Relaxed structures from a DFT study of the aqueous equilibrium [In(H2O)6]³⁺ + C4H13N3 ⇌ [In(C4H13N3)(H2O)3]³⁺ + 3 H2O; ligand, in any protonation state: diethylenetriamine

They can include metastable forms and fragments. Learned potentials proposed many of the starting structures.

A dissolved species (4 C, 21 H, 1 In, 3 N and 4 O atoms, charge +3, singlet), relaxed in B3LYP-D4 in a continuum of water:
33
pbc="F F F"
In -0.442 -0.06 1.049
N 1.74 2.534 -0.569
C 1.213 1.929 -1.825
C 1.194 0.407 -1.817
N -0.024 -0.201 -1.223
C -0.103 -1.649 -1.548
C -1.283 -2.303 -0.845
N -1.157 -2.135 0.624
H 2.694 2.207 -0.374
H 1.787 3.556 -0.655
H 1.862 2.266 -2.642
H 0.208 2.341 -1.997
H 2.076 0.005 -1.296
H 1.258 0.079 -2.866
H -0.836 0.255 -1.656
H 0.841 -2.116 -1.227
H -0.197 -1.785 -2.636
H -1.326 -3.369 -1.108
H -2.225 -1.831 -1.159
H -0.492 -2.815 1.007
H -2.052 -2.31 1.089
O -1.101 -0.406 3.209
O 0.23 1.84 1.518
O -2.599 0.604 0.643
O 1.672 -0.804 1.465
H -0.952 -1.298 3.569
H -0.679 0.205 3.838
H 1.13 2.306 0.287
H -0.522 2.441 1.641
H -3.135 0.693 1.449
H -2.674 1.458 0.184
H 2.135 -0.306 2.161
H 1.759 -1.741 1.708

A dissolved species (4 C, 19 H, 1 In, 3 N and 3 O atoms, charge +3, singlet), relaxed in B3LYP-D4 in a continuum of water:
30
pbc="F F F"
In -0.751 -0.168 -0.497
N -1.061 -0.864 1.619
C 0.054 -0.364 2.463
C 0.512 1.023 2.011
N 0.873 1.027 0.571
C 2.196 0.424 0.261
C 2.21 -0.21 -1.126
N 1.104 -1.193 -1.247
H -1.132 -1.883 1.685
H -1.958 -0.49 1.944
H 0.877 -1.088 2.385
H -0.253 -0.316 3.517
H -0.297 1.754 2.147
H 1.37 1.34 2.624
H 0.854 1.99 0.225
H 2.409 -0.347 1.014
H 2.983 1.189 0.329
H 2.065 0.553 -1.905
H 3.181 -0.697 -1.296
H 1.302 -2.032 -0.691
H 0.997 -1.506 -2.216
O -0.771 0.977 -2.443
O -2.295 -1.531 -1.337
O -2.394 1.316 -0.036
H -0.389 0.531 -3.219
H -2.217 2.227 -0.33
H -2.26 -2.449 -1.015
H -3.262 1.083 -0.409
H -2.298 -1.585 -2.309
H -1.649 1.291 -2.721

A dissolved species (4 C, 21 H, 1 In, 3 N and 4 O atoms, charge +3, singlet), relaxed in B3LYP-D4 in a continuum of water:
33
pbc="F F F"
In -0.36 0.411 0.496
N -0.406 -1.817 0.996
C -0.621 -2.615 -0.229
C 0.319 -2.118 -1.318
N 0.1 -0.677 -1.553
C 1.231 0.032 -2.186
C 2.271 0.435 -1.145
N 1.64 1.262 -0.091
H 0.483 -2.075 1.435
H -1.135 -2.008 1.689
H -0.442 -3.683 -0.038
H -1.67 -2.49 -0.537
H 1.361 -2.267 -1
H 0.164 -2.69 -2.246
H -0.73 -0.566 -2.139
H 1.705 -0.597 -2.956
H 0.83 0.929 -2.679
H 3.086 0.99 -1.634
H 2.704 -0.451 -0.661
H 2.25 1.334 0.727
H 1.494 2.219 -0.428
O -2.48 0.246 1.298
O -0.725 2.61 1.34
O -1.535 1.648 -1.076
O 0.565 0.335 2.657
H -2.556 -0.024 2.23
H -1.915 2.447 -0.673
H 0.062 3.153 1.515
H 0.826 1.208 2.995
H -3.008 1.059 1.214
H -1.219 2.605 2.177
H -2.272 1.195 -1.52
H -0.016 -0.038 3.341

A dissolved species (4 C, 23 H, 1 In, 3 N and 5 O atoms, charge +3, singlet), relaxed in B3LYP-D4 in a continuum of water:
36
pbc="F F F"
In 0.205 1.023 0.138
N -1.108 1.369 -1.629
C -1.808 0.12 -2.02
C -0.892 -1.085 -1.853
N -0.44 -1.183 -0.446
C 0.569 -2.247 -0.229
C 0.544 -2.849 1.168
N 0.708 -1.85 2.266
H -0.514 1.701 -2.395
H -1.781 2.117 -1.439
H -2.691 0.015 -1.372
H -2.152 0.187 -3.062
H -1.433 -1.999 -2.145
H -0.006 -0.993 -2.496
H -1.269 -1.407 0.113
H 1.567 -1.848 -0.453
H 0.385 -3.08 -0.926
H -0.399 -3.382 1.352
H 1.368 -3.569 1.244
H 1.337 -1.035 2.018
H 1.056 -2.298 3.122
O 1.622 0.608 1.58
O 1.47 2.987 -0.481
O 1.863 0.546 -1.562
O -1.291 0.237 1.935
O -0.838 2.86 1.134
H -0.192 -1.398 2.492
H 2.506 0.781 1.222
H 0.992 3.659 -0.994
H 1.828 3.459 0.289
H 2.39 1.364 -1.583
H 2.497 -0.164 -1.371
H -1.29 0.805 2.723
H -2.226 0.137 1.692
H -1.776 2.736 1.355
H -0.799 3.678 0.612

A dissolved species (4 C, 21 H, 1 In, 3 N and 4 O atoms, charge +3, singlet), relaxed in B3LYP-D4 in a continuum of water:
33
pbc="F F F"
In -0.355 0.413 0.497
N -0.399 -1.816 0.992
C -0.615 -2.612 -0.234
C 0.324 -2.113 -1.323
N 0.105 -0.671 -1.554
C 1.236 0.039 -2.186
C 2.276 0.443 -1.145
N 1.644 1.268 -0.09
H 0.492 -2.075 1.428
H -1.126 -2.009 1.686
H -0.437 -3.681 -0.046
H -1.664 -2.485 -0.541
H 1.367 -2.263 -1.005
H 0.169 -2.683 -2.252
H -0.725 -0.559 -2.14
H 1.711 -0.588 -2.957
H 0.834 0.937 -2.678
H 3.09 0.999 -1.633
H 2.709 -0.443 -0.661
H 2.254 1.34 0.729
H 1.496 2.225 -0.426
O -2.474 0.241 1.303
O -0.689 2.613 1.325
O -1.542 1.637 -1.08
O 0.558 0.323 2.664
H -2.535 0.006 2.245
H -1.898 2.459 -0.704
H 0.086 3.051 1.715
H 0.824 1.189 3.014
H -3.015 1.042 1.194
H -1.371 2.644 2.017
H -2.296 1.184 -1.494
H -0.034 -0.051 3.34

A dissolved species (4 C, 21 H, 1 In, 3 N and 4 O atoms, charge +3, singlet), relaxed in B3LYP-D4 in a continuum of water:
33
pbc="F F F"
In -0.364 0.411 0.496
N -0.406 -1.817 0.999
C -0.627 -2.616 -0.224
C 0.311 -2.121 -1.317
N 0.094 -0.679 -1.552
C 1.227 0.027 -2.185
C 2.268 0.429 -1.145
N 1.639 1.257 -0.091
H 0.486 -2.074 1.433
H -1.131 -2.007 1.696
H -0.449 -3.684 -0.033
H -1.676 -2.489 -0.529
H 1.354 -2.272 -1.002
H 0.152 -2.693 -2.244
H -0.735 -0.568 -2.139
H 1.7 -0.603 -2.955
H 0.828 0.925 -2.678
H 3.084 0.981 -1.634
H 2.699 -0.459 -0.66
H 2.249 1.327 0.728
H 1.496 2.214 -0.428
O -2.479 0.244 1.307
O -0.744 2.603 1.353
O -1.537 1.654 -1.072
O 0.552 0.334 2.661
H -2.541 -0.004 2.245
H -1.941 2.434 -0.657
H 0.002 3.225 1.328
H 0.836 1.202 2.993
H -3.009 1.054 1.211
H -1.034 2.591 2.28
H -2.26 1.193 -1.532
H -0.042 -0.018 3.345

A dissolved species with 12 outer waters (4 C, 45 H, 1 In, 3 N and 16 O atoms, charge +3, singlet), relaxed in B3LYP-D4 in a continuum of water:
69
pbc="F F F"
In -1.06 -1.16 0.207
N 1.215 1.4 -1.273
C 0.572 1.029 -2.559
C 0.359 -0.463 -2.76
N -0.845 -1.039 -2.107
C -1.073 -2.421 -2.605
C -2.163 -3.14 -1.825
N -1.808 -3.199 -0.388
H 2.145 0.97 -1.136
H 1.296 2.434 -1.217
H 1.225 1.39 -3.365
H -0.377 1.578 -2.626
H 1.238 -1.03 -2.426
H 0.263 -0.626 -3.846
H -1.652 -0.462 -2.375
H -0.122 -2.967 -2.507
H -1.337 -2.397 -3.674
H -2.296 -4.152 -2.236
H -3.119 -2.606 -1.915
H -1.085 -3.905 -0.224
H -2.617 -3.47 0.177
O -1.314 -1.615 2.415
O -0.472 0.781 0.735
O -3.236 -0.604 0.014
O 0.969 -2.021 0.449
H -0.917 -2.499 2.677
H -0.795 -0.932 2.91
H 0.613 1.128 -0.441
H -1.115 1.472 0.48
H -3.592 -0.334 0.897
H -3.337 0.15 -0.632
H 1.524 -1.536 1.12
H 1.573 -2.182 -0.322
O -1.777 3.061 -0.352
H -0.935 3.525 -0.598
H -2.317 3.717 0.112
O 2.484 -0.754 2.272
H 1.787 -0.229 2.733
H 2.625 -1.55 2.831
O 0.752 6.083 -2.944
H -0.066 6.135 -3.464
H 1.448 5.926 -3.602
O 2.497 -3.169 3.67
H 2.662 -3.126 4.626
H 3.141 -3.815 3.337
O 0.237 0.484 3.214
H -0.047 0.79 2.297
H 0.05 1.205 3.832
O 0.639 4.155 -0.96
H 0.688 4.842 -1.664
H 1.039 4.552 -0.151
O -3.871 -0.385 2.629
H -3.741 0.461 3.086
H -3.038 -0.881 2.774
O 2.927 -2.31 -1.391
H 3.344 -1.49 -1.032
H 3.515 -3.033 -1.123
O -0.135 -3.9 3.051
H -0.508 -4.359 3.819
H 0.793 -3.683 3.304
O 3.603 0.051 -0.167
H 3.314 -0.162 0.75
H 4.495 0.421 -0.083
O -3.147 1.27 -1.873
H -3.96 1.669 -2.215
H -2.662 2.001 -1.415
O 1.749 5.178 1.361
H 2.578 4.726 1.587
H 1.175 5.024 2.127

A dissolved species with 12 outer waters (4 C, 43 H, 1 In, 3 N and 15 O atoms, charge +3, singlet), relaxed in B3LYP-D4 in a continuum of water:
66
pbc="F F F"
In 0.748 0.031 -0.013
N 0.934 -0.419 2.202
C 2.026 0.382 2.802
C 2.196 1.723 2.084
N 2.372 1.532 0.627
C 3.704 1.016 0.224
C 3.613 0.124 -1.012
N 2.617 -0.949 -0.798
H 1.101 -1.419 2.34
H 0.035 -0.205 2.649
H 2.95 -0.207 2.737
H 1.828 0.57 3.867
H 1.302 2.346 2.228
H 3.058 2.257 2.515
H 2.195 2.415 0.143
H 4.116 0.433 1.058
H 4.39 1.853 0.03
H 3.301 0.711 -1.888
H 4.607 -0.3 -1.222
H 2.958 -1.644 -0.114
H 2.425 -1.436 -1.679
O 0.484 0.746 -2.139
O -0.606 -1.683 -0.273
O -0.899 1.45 0.453
H 0.922 0.099 -2.76
H -0.651 2.413 0.304
H -1.485 -1.575 0.212
H -1.763 1.28 -0.02
H -0.813 -1.903 -1.227
H -0.469 0.756 -2.437
O 1.613 3.281 -1.929
H 1.238 2.401 -2.155
H 1.6 3.792 -2.752
O -2.035 0.454 -2.973
H -2.611 0.612 -2.178
H -2.417 0.96 -3.705
O -5.306 2.501 -0.067
H -6.021 2.107 0.458
H -5.01 3.261 0.46
O -4.169 -3.63 1.739
H -3.642 -4.425 1.56
H -4.396 -3.695 2.681
O -0.108 3.935 0.073
H -0.798 4.551 -0.216
H 0.499 3.83 -0.703
O -3.244 0.789 -0.627
H -4.003 1.379 -0.4
H -3.33 -0.027 -0.082
O 3.243 -2.861 1.366
H 2.327 -3.23 1.353
H 3.821 -3.616 1.186
O -2.848 -1.338 1.036
H -3.319 -2.152 1.337
H -2.616 -0.812 1.837
O 1.437 -1.308 -3.576
H 1.617 -1.231 -4.524
H 0.566 -1.761 -3.501
O -1.874 0.464 2.883
H -1.613 1.059 2.147
H -2.383 1.007 3.502
O -1.102 -2.096 -2.861
H -1.581 -1.251 -3.048
H -1.687 -2.815 -3.143
O 0.633 -3.728 1.205
H 0.169 -3.044 0.673
H 0.152 -3.76 2.046
